Relaxed point defects in TlNdP2S7 (P21/c)

Each is one defect in a periodic cell, named by the atoms that it adds and removes. Nearby atoms may have rearranged, and its site needn't be the most stable one. Unless it was free, the lattice is the bulk crystal's, which may come from another functional.

S in place of one Nd atom (Nd7P16S57Tl8, charge -3), relaxed in r2SCAN+rVV10:
88
Lattice="9.567 0 9.0288 9.701 0 -9.0089 0.067 12.2681 -9.0189" pbc="T T T"
S 11.016 11.728 -15.425
S 7.264 11.573 -14.283
P 11.892 11.136 -13.732
S 10.892 9.804 -12.597
S 10.899 6.823 -10.965
S 4.697 11.484 -10.695
S 14.347 11.616 -10.648
Tl 8.626 9.863 -10.289
S 8.688 3.573 -9.906
S 13.563 8.294 -9.726
S 1.593 11.95 -9.688
S 11.222 12.077 -9.716
S 7.525 6.759 -9.64
P 11.788 7.431 -9.279
P 7.724 4.883 -8.709
S 12.118 5.54 -8.367
S 5.887 4.115 -8.3
S 10.766 8.711 -8.117
Nd 3.471 10.464 -8.077
Nd 13.033 10.605 -7.999
Tl 10.807 2.366 -7.765
S 6.313 9.816 -7.768
S 15.869 9.934 -7.763
P 6.685 11.738 -7.27
P 16.258 11.851 -7.279
S 8.618 5.381 -6.987
S 10.861 11.74 -6.479
P 12.967 5.827 -6.428
S 14.727 6.763 -6.439
P 3.093 5.614 -6.322
S 4.708 6.84 -6.14
S 3.479 3.679 -5.872
S 13.08 3.917 -5.767
Tl 8.586 8.425 -5.61
S 8.492 2.487 -5.469
Tl 17.972 8.407 -5.514
Nd 6.287 4.355 -5.427
Nd 15.958 4.358 -5.388
S 11.557 6.92 -5.34
S 7.345 11.495 -5.271
S 13.439 10.138 -5.226
S 1.619 6.305 -5.136
S 4.002 10.306 -5.123
P 11.676 10.976 -4.79
P 7.504 1.18 -4.322
S 15.32 1.874 -3.981
S 5.7 2.003 -3.874
S 17.937 5.826 -3.865
S 12.02 0.779 -3.811
S 8.066 5.83 -3.743
S 10.482 9.859 -3.679
S 12.64 6.996 -3.649
Nd 3.406 7.907 -3.592
Tl 1.07 3.716 -3.388
Tl 11.226 4.639 -3.119
S 15.972 8.366 -3.065
S 6.233 8.509 -3.144
S 4.907 5.383 -2.912
S 15.064 5.034 -2.658
P 6.538 6.568 -2.66
S 8.397 0.566 -2.645
P 16.451 6.483 -2.629
P 3 0.408 -1.846
P 12.661 0.544 -1.803
S 3.377 2.336 -1.319
S 13.057 2.467 -1.308
S 10.173 6.984 -1.318
S 8.396 3.615 -1.104
Nd 6.204 1.664 -1.012
Nd 15.877 1.86 -1.048
Tl 8.781 9.765 -1.036
S 13.326 8.161 -0.665
S 6.94 6.732 -0.605
P 11.564 7.465 -0.011
P 7.437 4.805 0.195
S 8.083 0.233 0.601
S 17.691 0.338 0.642
S 5.712 3.873 0.709
S 11.984 5.465 0.741
Tl 10.59 2.418 1.082
S 10.856 8.724 1.411
S 4.985 0.657 1.614
S 14.59 0.811 1.585
S 8.419 5.373 1.847
S 8.445 2.442 3.496
P 7.466 1.135 4.675
S 11.967 0.643 5.19
S 8.341 0.635 6.391

S in place of one Nd atom (Nd7P16S57Tl8, charge -5), loosely relaxed in r2SCAN+rVV10:
88
Lattice="9.567 0 9.0288 9.701 0 -9.0089 0.067 12.2681 -9.0189" pbc="T T T"
S 10.934 11.605 -15.448
P 11.877 11.064 -13.771
S 7.252 11.273 -13.26
S 10.934 9.747 -12.58
S 10.911 6.811 -10.982
S 14.439 11.616 -10.81
Tl 8.475 10.263 -10.651
S 4.749 11.509 -10.61
S 8.671 3.652 -9.948
S 13.575 8.311 -9.768
S 1.603 11.893 -9.743
S 11.354 11.958 -9.748
S 7.5 6.8 -9.583
P 11.785 7.483 -9.31
P 7.7 4.9 -8.702
S 12.077 5.575 -8.392
S 5.881 4.085 -8.306
S 10.803 8.797 -8.173
Nd 3.452 10.439 -8.098
Nd 13.25 10.628 -7.998
Tl 10.561 2.218 -7.764
S 6.288 9.805 -7.753
S 16.016 9.958 -7.837
P 6.657 11.722 -7.255
P 16.486 11.943 -7.216
S 8.594 5.283 -6.946
P 12.891 5.844 -6.456
S 10.972 11.761 -6.501
S 14.615 6.838 -6.443
P 3.096 5.542 -6.306
S 4.721 6.747 -6.124
S 13.054 3.943 -5.797
Tl 8.666 8.409 -5.689
S 8.36 2.12 -5.515
Tl 17.857 8.704 -5.546
Nd 6.312 4.155 -5.406
Nd 15.919 4.482 -5.369
S 11.471 6.87 -5.319
S 7.347 11.539 -5.27
S 13.477 10.098 -5.212
S 3.987 10.247 -5.187
S 1.621 6.257 -5.134
P 11.734 10.969 -4.797
S 15.329 1.947 -4.071
P 7.58 0.95 -4.01
S 12.021 0.71 -3.879
S 17.906 5.904 -3.823
S 5.782 1.944 -3.682
S 8.05 5.752 -3.747
S 10.473 9.901 -3.715
S 12.567 6.933 -3.642
Nd 3.415 7.855 -3.61
Tl 1.011 3.649 -3.439
Tl 11.128 4.561 -3.156
S 6.238 8.462 -3.233
S 15.839 8.331 -3.025
S 4.907 5.336 -2.895
P 6.529 6.534 -2.683
S 15.04 5.012 -2.599
P 16.402 6.492 -2.579
S 8.727 1.121 -2.361
P 12.718 0.495 -1.88
P 3.041 0.404 -1.817
S 13.031 2.446 -1.437
S 3.35 2.329 -1.254
S 10.158 6.924 -1.314
Nd 15.902 1.868 -1.112
Tl 8.625 9.827 -1.072
Nd 6.252 1.777 -0.895
S 8.404 3.749 -0.934
S 6.909 6.832 -0.633
S 13.316 8.102 -0.624
P 11.541 7.395 -0.012
S 17.751 0.304 0.292
P 7.399 4.969 0.287
S 8.054 0.216 0.62
S 5.675 4.002 0.76
S 11.962 5.398 0.761
Tl 10.725 2.282 0.987
S 14.644 0.805 1.387
S 10.834 8.662 1.395
S 4.967 0.656 1.64
S 8.326 5.631 1.926
S 13.038 3.602 3.168
S 8.387 2.553 3.313
P 7.481 1.24 4.547
S 12.061 0.626 5.201
S 8.409 0.79 6.242

S in place of one Nd atom (Nd7P16S57Tl8, charge +2, atomic moments summing to 0.7 μB), loosely relaxed in r2SCAN+rVV10:
88
Lattice="9.567 0 9.0288 9.701 0 -9.0089 0.067 12.2681 -9.0189" pbc="T T T"
S 10.921 11.533 -15.391
S 7.294 11.526 -14.203
P 11.86 11.008 -13.707
S 10.911 9.717 -12.476
S 6.541 8.612 -12.057
S 10.949 6.674 -10.883
S 4.76 11.515 -10.619
S 14.36 11.551 -10.629
Tl 8.649 10.014 -10.269
S 8.596 3.587 -9.96
S 4.062 8.247 -9.772
S 1.615 11.943 -9.677
S 11.255 12.02 -9.661
S 7.449 6.823 -9.633
S 13.631 8.143 -9.625
P 11.796 7.397 -9.233
P 7.626 4.896 -8.777
S 10.751 8.753 -8.166
S 11.95 5.591 -8.061
Nd 13.107 10.515 -8.051
Nd 3.472 10.493 -8.029
Tl 10.78 2.282 -7.844
S 6.298 9.849 -7.728
S 15.935 9.859 -7.713
P 6.664 11.775 -7.216
P 16.289 11.785 -7.199
S 8.48 5.41 -7.031
P 3.041 5.669 -6.384
S 14.581 6.956 -6.268
S 10.862 11.495 -6.322
P 12.956 5.876 -6.238
S 4.678 6.846 -6.187
Tl 8.337 8.388 -5.771
S 8.417 2.445 -5.566
S 13.053 4.005 -5.562
Tl 18.298 8.493 -5.607
Nd 6.209 4.338 -5.493
Nd 15.981 4.441 -5.407
S 1.562 6.396 -5.238
S 11.295 6.893 -5.2
S 7.259 11.561 -5.194
S 13.596 9.958 -5.139
S 3.961 10.187 -5.137
P 11.943 10.964 -4.753
P 7.484 1.172 -4.316
S 5.685 1.989 -3.859
S 8.102 5.792 -3.861
S 12.079 0.662 -3.818
S 15.372 2.05 -3.848
S 17.884 5.896 -3.803
Nd 3.434 7.815 -3.544
S 12.041 7.888 -3.51
Tl 10.488 3.542 -3.432
Tl 1.046 3.727 -3.417
S 10.858 9.626 -3.406
S 6.263 8.471 -3.209
S 5 5.35 -2.857
S 14.771 5.54 -2.887
P 6.632 6.542 -2.708
S 8.464 0.683 -2.636
P 16.418 6.645 -2.63
S 10.921 6.805 -2.042
P 3.06 0.416 -1.758
P 12.674 0.49 -1.785
S 3.379 2.364 -1.332
S 13.027 2.428 -1.341
Tl 8.368 9.982 -1.053
Nd 6.222 1.741 -0.968
Nd 15.864 1.764 -0.954
S 8.453 3.607 -0.987
S 7.262 6.793 -0.698
P 11.922 7.428 -0.213
P 7.494 4.893 0.235
S 8.096 0.225 0.649
S 15.351 4.129 0.619
S 12.059 5.463 0.557
S 17.712 0.272 0.69
S 5.695 4.072 0.68
S 10.778 8.613 0.897
Tl 10.617 2.338 1.113
S 4.985 0.719 1.649
S 14.597 0.715 1.673
S 8.457 5.455 1.89
S 12.945 3.728 3.075
S 8.436 2.483 3.504
P 7.465 1.207 4.718
S 11.986 0.553 5.231
S 8.387 0.64 6.403

S in place of one Nd atom (Nd7P16S57Tl8, charge -2, atomic moments summing to 0.6 μB), loosely relaxed in r2SCAN+rVV10:
88
Lattice="9.567 0 9.0288 9.701 0 -9.0089 0.067 12.2681 -9.0189" pbc="T T T"
S 10.968 11.65 -15.409
S 7.288 11.555 -14.252
P 11.876 11.084 -13.724
S 10.905 9.772 -12.543
S 6.452 8.476 -12.13
S 10.89 6.823 -10.903
S 4.682 11.491 -10.687
S 14.345 11.573 -10.65
Tl 8.629 9.855 -10.224
S 8.599 3.589 -9.959
S 7.399 6.772 -9.672
S 13.596 8.235 -9.68
S 1.583 11.95 -9.694
S 11.222 12.027 -9.713
P 11.802 7.422 -9.229
P 7.636 4.891 -8.755
S 5.817 4.09 -8.334
S 12.067 5.52 -8.294
Nd 3.462 10.464 -8.071
S 10.82 8.699 -8.031
Nd 13.062 10.587 -8.004
Tl 10.721 2.293 -7.81
S 6.296 9.844 -7.753
S 15.881 9.891 -7.717
P 6.663 11.77 -7.252
P 16.28 11.808 -7.244
S 8.539 5.399 -7.036
S 10.913 11.806 -6.519
P 13.007 5.766 -6.418
S 14.71 6.767 -6.448
P 3.085 5.616 -6.302
S 4.711 6.82 -6.114
S 3.447 3.68 -5.836
S 13.088 3.859 -5.778
Tl 8.498 8.433 -5.667
S 8.511 2.484 -5.452
Tl 18.101 8.434 -5.495
Nd 6.271 4.334 -5.449
Nd 15.981 4.349 -5.412
S 7.31 11.521 -5.252
S 11.579 6.844 -5.175
S 13.386 10.153 -5.169
S 1.61 6.332 -5.129
S 3.984 10.261 -5.134
P 11.612 11.052 -4.783
P 7.52 1.172 -4.306
S 15.34 1.93 -3.926
S 5.708 1.986 -3.876
S 12.799 7.658 -3.875
S 12.027 0.736 -3.819
S 8.093 5.82 -3.796
S 17.873 5.837 -3.845
S 10.324 9.994 -3.738
Nd 3.423 7.883 -3.557
Tl 1.051 3.724 -3.376
S 6.259 8.499 -3.156
Tl 11.078 4.425 -3.064
S 4.961 5.367 -2.882
S 14.874 5.207 -2.808
P 6.589 6.562 -2.677
P 16.357 6.554 -2.683
S 8.408 0.562 -2.625
P 2.994 0.426 -1.832
P 12.65 0.495 -1.808
S 10.422 6.937 -1.539
S 3.371 2.349 -1.308
S 13.041 2.42 -1.305
S 8.428 3.588 -1.11
Nd 6.198 1.664 -1.009
Nd 15.869 1.786 -1.004
Tl 8.806 9.709 -1.025
S 7.076 6.738 -0.638
S 13.468 8.133 -0.598
P 11.674 7.418 -0.081
P 7.496 4.811 0.188
S 8.066 0.255 0.621
S 17.706 0.278 0.65
S 5.746 3.913 0.676
S 12 5.445 0.743
Tl 10.598 2.407 1.098
S 10.836 8.673 1.273
S 4.959 0.683 1.622
S 14.61 0.77 1.624
S 8.47 5.367 1.844
S 8.458 2.441 3.515
P 7.469 1.151 4.705
S 11.974 0.684 5.195
S 8.341 0.638 6.418

S in place of one Tl atom (Nd8P16S57Tl7, charge +1), loosely relaxed in r2SCAN+rVV10:
88
Lattice="9.567 0 9.0288 9.701 0 -9.0089 0.067 12.2681 -9.0189" pbc="T T T"
S 10.6 11.722 -15.433
S 7.279 11.624 -14.211
P 11.884 11.153 -13.781
S 10.79 9.872 -12.734
S 10.846 6.947 -10.916
S 4.805 11.487 -10.711
S 14.352 11.577 -10.68
Tl 8.747 9.864 -10.186
S 8.509 3.657 -9.948
S 7.294 6.861 -9.73
S 13.595 8.214 -9.658
S 1.65 11.75 -9.651
S 11.238 12.01 -9.736
P 11.788 7.406 -9.201
P 7.529 4.964 -8.793
S 11.982 5.481 -8.341
Nd 3.77 10.389 -8.109
S 10.854 8.697 -7.963
Nd 13.08 10.563 -8.039
S 6.523 9.789 -7.664
S 15.89 9.914 -7.706
P 6.881 11.741 -7.193
P 16.263 11.849 -7.207
S 8.386 5.571 -7.09
P 2.996 5.707 -6.289
P 12.655 5.661 -6.336
S 10.893 11.656 -6.305
S 14.285 6.864 -6.176
S 4.615 6.927 -6.141
S 13.014 3.734 -5.871
S 3.367 3.783 -5.802
Tl 18.114 8.362 -5.746
S 8.448 2.528 -5.574
Nd 6.207 4.412 -5.49
Nd 15.852 4.371 -5.479
Tl 8.732 8.434 -5.536
S 3.968 10.351 -5.226
S 7.414 11.558 -5.159
S 1.517 6.446 -5.138
S 11.202 6.418 -5.145
S 13.617 10.252 -5.129
P 11.85 11.096 -4.649
P 7.52 1.284 -4.31
S 12.043 0.769 -3.877
S 15.361 1.987 -3.893
S 17.738 5.846 -3.861
S 5.731 2.101 -3.792
S 8.044 5.853 -3.813
Tl 10.612 3.813 -3.48
Nd 3.385 7.938 -3.545
Nd 13.074 7.874 -3.545
S 10.939 9.891 -3.306
Tl 0.998 3.896 -3.23
S 15.903 8.523 -3.219
S 6.222 8.557 -3.193
S 14.638 5.393 -2.882
S 4.911 5.457 -2.877
S 8.488 0.699 -2.654
P 6.56 6.62 -2.694
P 16.265 6.597 -2.71
P 3.163 0.462 -1.776
P 12.666 0.503 -1.82
S 10.807 6.893 -1.85
S 12.998 2.436 -1.369
Tl 8.36 9.957 -1.123
Nd 15.848 1.832 -0.961
S 3.393 2.281 -1.034
S 8.479 3.663 -0.998
Nd 6.345 1.73 -0.926
S 7.169 6.844 -0.675
S 13.637 8.063 -0.66
P 11.774 7.387 -0.175
P 7.475 4.929 0.199
S 8.266 0.208 0.644
S 5.678 4.09 0.624
S 15.267 4.179 0.646
S 17.672 0.343 0.685
S 11.951 5.476 0.725
S 10.928 8.727 1.07
S 1.832 0.617 1.212
Tl 10.658 2.378 1.151
S 5.175 0.63 1.613
S 14.566 0.776 1.641
S 8.38 5.472 1.897
S 8.45 2.541 3.534
P 7.504 1.235 4.733
S 12.013 0.739 5.323
S 8.387 0.718 6.453

Nd in place of one S atom (Nd9P16S55Tl8, charge +1), loosely relaxed in r2SCAN+rVV10:
88
Lattice="9.567 0 9.0288 9.701 0 -9.0089 0.067 12.2681 -9.0189" pbc="T T T"
S 11.095 11.827 -15.412
S 7.538 11.583 -14.242
P 11.981 11.027 -13.692
S 10.875 9.6 -12.714
S 10.914 6.75 -10.878
S 4.789 11.539 -10.671
S 14.258 11.553 -10.58
Tl 8.936 9.918 -10.23
S 8.401 3.607 -10.108
S 7.29 6.823 -9.711
S 1.663 12.007 -9.748
S 4.009 8.144 -9.618
S 13.647 8.11 -9.628
S 11.207 12.051 -9.448
P 11.833 7.325 -9.201
P 7.53 4.909 -8.837
Tl 10.636 2.402 -8.262
S 12.043 5.406 -8.279
Nd 3.508 10.542 -8.07
S 10.885 8.617 -7.987
Nd 13.116 10.51 -8.026
S 6.328 9.838 -7.783
S 15.982 9.889 -7.665
P 6.681 11.745 -7.25
S 8.504 5.451 -7.172
P 16.337 11.819 -7.197
S 10.882 11.549 -6.361
P 3.102 5.577 -6.283
P 12.604 5.64 -6.265
S 4.724 6.781 -6.125
S 14.261 6.785 -6.102
S 3.503 3.65 -5.829
S 12.98 3.666 -5.805
Tl 8.649 8.506 -5.654
Tl 18.227 8.375 -5.618
S 8.813 2.536 -5.543
Nd 6.337 4.357 -5.505
Nd 15.829 4.33 -5.412
S 4.002 10.07 -5.259
S 7.232 11.496 -5.221
S 1.611 6.296 -5.146
S 11.16 6.419 -5.117
S 13.635 10.201 -5.123
P 11.83 11.027 -4.69
P 7.856 1.212 -4.356
Nd 11.515 1.469 -4.272
S 15.176 1.914 -3.891
S 6.066 2.001 -3.817
S 17.707 5.808 -3.828
S 8.144 5.873 -3.843
Nd 3.442 7.829 -3.534
Nd 13.069 7.897 -3.496
Tl 1.007 3.738 -3.408
S 10.868 9.774 -3.448
S 15.887 8.503 -3.183
S 6.279 8.497 -3.144
S 5.058 5.332 -2.868
S 9.032 0.702 -2.79
Tl 10.58 4.358 -2.849
S 14.606 5.373 -2.824
P 6.643 6.572 -2.674
P 16.239 6.581 -2.685
P 3.095 0.467 -1.857
P 12.487 0.454 -1.825
S 10.752 6.987 -1.781
S 3.474 2.405 -1.398
S 12.914 2.461 -1.384
Tl 8.584 9.955 -1.083
Nd 6.241 1.741 -0.893
Nd 15.694 1.729 -0.95
S 8.449 3.587 -0.908
S 7.244 6.789 -0.649
P 11.769 7.388 -0.077
P 7.455 4.895 0.273
S 8.101 0.244 0.649
S 17.688 0.343 0.64
S 5.639 4.083 0.67
S 15.301 4.106 0.685
S 12.005 5.433 0.717
S 10.843 8.68 1.143
Tl 10.657 2.298 1.286
S 4.995 0.708 1.645
S 14.621 0.724 1.756
S 8.357 5.422 1.969
S 8.299 2.447 3.546
P 7.326 1.123 4.707
S 12.085 0.691 5.156
S 8.212 0.618 6.422

Nd in place of one S atom (Nd9P16S55Tl8, charge +3), relaxed in r2SCAN+rVV10:
88
Lattice="9.567 0 9.0288 9.701 0 -9.0089 0.067 12.2681 -9.0189" pbc="T T T"
S 7.301 11.517 -14.234
P 11.802 11.184 -13.091
S 10.722 9.672 -12.39
S 14.661 11.506 -11.107
P 12.751 12.208 -11.043
S 10.88 6.72 -10.853
S 4.7 11.574 -10.62
S 8.48 3.596 -10.013
Tl 8.645 9.874 -10.012
S 7.238 6.797 -9.672
S 13.612 8.098 -9.627
S 11.491 11.666 -9.597
S 1.597 12.012 -9.565
P 11.813 7.264 -9.175
P 7.48 4.873 -8.813
S 12.111 5.341 -8.299
Nd 3.469 10.445 -8.155
Tl 10.552 2.466 -7.96
S 10.83 8.484 -7.916
S 15.964 9.731 -7.677
Nd 13.122 10.206 -7.737
S 6.256 9.932 -7.554
P 16.291 11.675 -7.236
P 6.629 11.879 -7.241
S 8.382 5.414 -7.115
P 12.685 5.613 -6.287
P 2.963 5.697 -6.304
S 10.863 11.528 -6.336
S 14.222 6.942 -6.175
S 4.591 6.901 -6.125
S 13.238 3.676 -5.869
S 8.292 2.479 -5.647
Nd 16.02 4.653 -5.595
Tl 18.19 8.467 -5.579
Nd 6.136 4.378 -5.501
Tl 8.62 8.417 -5.545
S 11.082 0.434 -5.198
S 11.208 6.225 -5.092
S 1.496 6.446 -5.144
S 3.73 10.342 -5.078
S 7.03 11.829 -5.124
S 13.627 10.297 -4.93
Nd 13.928 0.896 -4.695
P 11.763 11.052 -4.61
P 7.423 1.186 -4.371
S 5.596 1.954 -3.944
S 8.06 5.798 -3.887
S 17.789 5.927 -3.778
S 15.857 2.565 -3.65
Tl 10.384 3.552 -3.535
Nd 3.388 7.802 -3.486
Nd 13.022 7.854 -3.491
S 10.804 9.727 -3.443
Tl 1.138 3.851 -3.33
S 6.211 8.479 -3.242
S 15.868 8.554 -3.126
S 4.967 5.349 -2.858
S 14.625 5.429 -2.932
S 8.385 0.708 -2.671
P 6.594 6.562 -2.744
P 16.247 6.624 -2.675
S 12.85 1.969 -2.163
S 10.764 6.838 -1.844
P 2.992 0.498 -1.731
S 3.347 2.435 -1.275
Tl 8.624 9.804 -1.154
Nd 6.2 1.872 -1.093
S 8.514 3.634 -0.998
Nd 15.903 1.658 -0.87
S 7.225 6.848 -0.749
S 13.553 8.115 -0.615
P 11.704 7.376 -0.172
P 7.554 4.968 0.158
S 15.223 4.043 0.604
S 5.75 4.161 0.628
S 17.738 0.149 0.678
S 8.021 0.373 0.67
S 11.932 5.469 0.716
Tl 10.816 2.211 1.096
S 10.778 8.696 1.062
S 14.546 0.538 1.52
S 4.867 0.775 1.531
S 8.508 5.586 1.811
S 12.877 3.757 3.198
S 8.651 2.592 3.412
P 7.756 1.412 4.737
S 11.906 0.698 5.292
S 8.542 0.667 6.392

Nd in place of one S atom (Nd9P16S55Tl8, charge +5), relaxed in r2SCAN+rVV10:
88
Lattice="9.567 0 9.0288 9.701 0 -9.0089 0.067 12.2681 -9.0189" pbc="T T T"
S 7.36 11.555 -14.234
P 11.708 11.074 -13.25
S 10.667 9.58 -12.463
S 14.296 11.939 -11.115
S 10.888 6.735 -10.804
S 4.709 11.514 -10.639
S 8.559 3.701 -10.002
Tl 8.65 9.839 -10.008
S 7.241 6.863 -9.668
S 11.232 11.85 -9.662
S 13.639 8.118 -9.604
S 3.989 8.16 -9.614
S 1.609 12.006 -9.612
P 11.837 7.292 -9.139
P 7.546 4.964 -8.798
S 12.091 5.346 -8.296
Tl 10.667 2.466 -8.061
Nd 3.414 10.464 -8.069
S 10.901 8.527 -7.856
Nd 13.094 10.39 -7.901
S 15.937 9.837 -7.741
S 6.223 9.929 -7.533
P 16.32 11.746 -7.232
P 6.612 11.869 -7.221
S 8.437 5.516 -7.095
S 10.844 11.558 -6.377
P 12.725 5.477 -6.296
P 3.01 5.681 -6.273
S 14.172 6.878 -6.154
S 13.353 3.551 -6.086
S 4.623 6.906 -6.078
S 3.406 3.751 -5.792
S 11.053 0.104 -5.634
Nd 16.066 4.634 -5.559
Tl 18.148 8.453 -5.626
Tl 8.627 8.627 -5.638
S 8.557 2.558 -5.466
Nd 6.201 4.437 -5.518
S 1.52 6.399 -5.128
S 13.616 10.242 -5.073
S 6.943 11.836 -5.084
S 3.785 10.302 -4.982
S 11.271 5.918 -4.939
Nd 13.817 0.93 -4.806
P 11.784 11.029 -4.681
P 7.541 1.179 -4.314
S 5.721 1.993 -3.969
S 8.12 5.969 -3.933
S 17.81 5.953 -3.762
S 15.745 2.565 -3.601
Nd 3.384 7.771 -3.452
Nd 13.047 7.85 -3.467
S 10.812 9.707 -3.516
Tl 9.932 3.809 -3.402
Tl 1.141 3.818 -3.343
S 6.236 8.519 -3.158
S 15.863 8.572 -3.146
S 14.641 5.442 -2.899
S 5.067 5.341 -2.816
S 12.204 2.158 -2.676
P 6.633 6.606 -2.683
P 16.256 6.65 -2.673
S 8.489 0.656 -2.636
P 12.236 0.113 -2.229
P 3.02 0.453 -1.782
S 10.802 6.833 -1.818
S 3.398 2.398 -1.342
Nd 6.2 1.752 -1.099
Tl 8.745 9.858 -1.141
S 8.605 3.519 -0.992
Nd 16.054 1.747 -0.793
S 7.371 6.834 -0.726
P 11.743 7.363 -0.13
P 7.662 4.955 0.162
S 5.885 4.096 0.599
S 15.305 4.098 0.641
S 8.027 0.352 0.717
S 12.015 5.449 0.732
S 17.823 0.221 0.756
S 10.779 8.649 1.109
Tl 10.839 2.247 1.29
S 4.86 0.764 1.483
S 14.613 0.667 1.552
S 8.623 5.51 1.817
S 8.563 2.58 3.46
P 7.654 1.411 4.788
S 11.949 0.664 5.24
S 8.503 0.681 6.422

Nd in place of one S atom (Nd9P16S55Tl8, charge -1), loosely relaxed in r2SCAN+rVV10:
88
Lattice="9.567 0 9.0288 9.701 0 -9.0089 0.067 12.2681 -9.0189" pbc="T T T"
S 10.956 11.567 -15.406
S 7.38 11.522 -14.233
P 11.891 10.884 -13.655
S 10.807 9.421 -12.717
S 6.418 8.532 -12.14
S 10.925 6.7 -10.874
S 4.745 11.528 -10.672
S 14.293 11.627 -10.621
Tl 8.934 9.886 -10.199
S 8.525 3.603 -10.008
S 7.315 6.799 -9.709
S 13.62 8.241 -9.747
S 1.66 12.019 -9.66
S 4.032 8.182 -9.606
S 11.197 12.085 -9.64
P 11.866 7.355 -9.233
P 7.602 4.905 -8.798
S 5.795 4.111 -8.34
S 12.273 5.558 -8.246
Nd 13.098 10.604 -8.12
Tl 10.962 2.565 -7.971
S 10.909 8.662 -8.021
Nd 3.519 10.53 -8.013
S 15.957 9.907 -7.767
S 6.353 9.82 -7.695
P 6.721 11.738 -7.197
P 16.348 11.806 -7.244
S 8.538 5.452 -7.108
S 10.899 11.674 -6.407
P 3.064 5.565 -6.341
P 13.066 5.834 -6.282
S 4.687 6.772 -6.167
S 14.538 7.253 -6.127
Tl 18.095 8.248 -5.688
Tl 8.796 8.404 -5.618
S 8.56 2.431 -5.518
Nd 15.443 4.324 -5.462
Nd 6.29 4.368 -5.485
S 12.744 2.864 -5.43
S 1.575 6.267 -5.196
S 3.988 10.056 -5.199
S 13.636 10.347 -5.182
S 7.304 11.54 -5.171
S 11.461 6.436 -5.114
P 11.832 11.137 -4.731
P 7.533 1.152 -4.329
Nd 11.073 1.247 -4.322
S 17.56 5.668 -3.861
S 15.297 1.939 -3.781
S 5.773 1.996 -3.845
S 8.173 5.781 -3.822
Nd 3.437 7.765 -3.579
Nd 13.142 8.054 -3.536
S 10.882 9.855 -3.506
Tl 0.879 3.696 -3.44
S 6.307 8.458 -3.226
Tl 11.062 4.339 -3.021
S 5.057 5.33 -2.88
S 14.488 5.483 -2.818
S 8.553 0.639 -2.66
P 6.674 6.549 -2.706
P 16.214 6.569 -2.68
P 12.584 0.642 -1.878
S 10.808 7.023 -1.853
P 3.057 0.476 -1.806
S 3.458 2.405 -1.336
Tl 8.616 10.003 -1.137
S 13.06 2.478 -1.017
S 8.412 3.61 -0.978
Nd 6.248 1.704 -0.904
Nd 15.829 1.735 -0.926
S 7.213 6.779 -0.668
P 11.778 7.411 -0.134
P 7.422 4.868 0.242
S 5.592 4.056 0.604
S 8.124 0.221 0.666
S 17.774 0.318 0.69
S 11.999 5.443 0.651
S 10.838 8.665 1.112
Tl 10.622 2.334 1.181
S 5.031 0.685 1.673
S 14.672 0.757 1.69
S 8.265 5.369 1.967
S 13.038 3.643 3.135
S 8.229 2.534 3.482
P 7.42 1.204 4.748
S 12.026 0.76 5.216
S 8.426 0.691 6.404

Nd in place of one S atom (Nd9P16S55Tl8, charge +2, atomic moments summing to 0.6 μB), relaxed in r2SCAN+rVV10:
88
Lattice="9.567 0 9.0288 9.701 0 -9.0089 0.067 12.2681 -9.0189" pbc="T T T"
S 11.135 11.901 -15.295
S 7.517 11.591 -14.261
P 11.988 11.023 -13.621
S 10.888 9.639 -12.64
S 10.906 6.754 -10.874
S 4.797 11.534 -10.652
S 14.343 11.454 -10.617
Tl 8.834 9.841 -10.174
S 8.394 3.613 -10.125
S 7.246 6.811 -9.708
S 1.676 11.979 -9.706
S 13.653 8.072 -9.608
S 4.002 8.167 -9.612
S 11.238 11.945 -9.538
P 11.824 7.312 -9.19
P 7.497 4.894 -8.85
Tl 10.617 2.43 -8.298
S 12.022 5.394 -8.266
S 10.88 8.61 -7.979
Nd 13.139 10.457 -8.011
Nd 3.544 10.554 -8.033
S 6.34 9.833 -7.748
S 15.999 9.874 -7.677
S 8.466 5.435 -7.181
P 6.723 11.748 -7.246
P 16.337 11.812 -7.225
S 10.925 11.579 -6.393
P 3.075 5.607 -6.281
P 12.589 5.641 -6.256
S 4.703 6.807 -6.129
S 14.246 6.782 -6.1
S 3.462 3.676 -5.833
S 12.958 3.66 -5.787
Tl 8.65 8.483 -5.653
Tl 18.189 8.369 -5.603
S 8.795 2.542 -5.547
Nd 6.299 4.366 -5.518
Nd 15.832 4.327 -5.416
S 7.327 11.507 -5.233
S 1.598 6.337 -5.132
S 11.144 6.426 -5.113
S 4.052 10.173 -5.144
S 13.654 10.22 -5.118
P 11.845 11.049 -4.703
P 7.823 1.216 -4.365
Nd 11.409 1.626 -4.232
S 15.252 1.889 -3.911
S 8.133 5.858 -3.85
S 6.036 2.009 -3.835
S 17.692 5.805 -3.82
Nd 3.457 7.826 -3.507
Nd 13.059 7.917 -3.499
S 10.856 9.793 -3.488
Tl 1.036 3.757 -3.408
S 15.872 8.501 -3.182
S 6.286 8.489 -3.143
S 5.052 5.329 -2.868
S 8.995 0.707 -2.793
Tl 10.523 4.463 -2.81
S 14.577 5.372 -2.841
P 6.641 6.565 -2.668
P 16.214 6.574 -2.688
P 12.562 0.269 -1.87
P 3.096 0.452 -1.829
S 10.725 7.056 -1.761
S 12.873 2.319 -1.67
S 3.466 2.393 -1.37
Tl 8.62 9.945 -1.101
Nd 15.746 1.709 -0.998
Nd 6.241 1.746 -0.9
S 8.448 3.595 -0.893
S 7.244 6.792 -0.65
P 11.763 7.424 -0.055
P 7.447 4.905 0.282
S 8.122 0.225 0.608
S 17.703 0.332 0.629
S 5.632 4.088 0.673
S 15.274 4.062 0.66
S 11.972 5.46 0.72
S 10.859 8.713 1.189
Tl 10.634 2.254 1.283
S 5.039 0.711 1.662
S 14.611 0.705 1.688
S 8.35 5.444 1.975
S 8.356 2.48 3.523
P 7.412 1.138 4.691
S 12.079 0.694 5.186
S 8.294 0.637 6.411
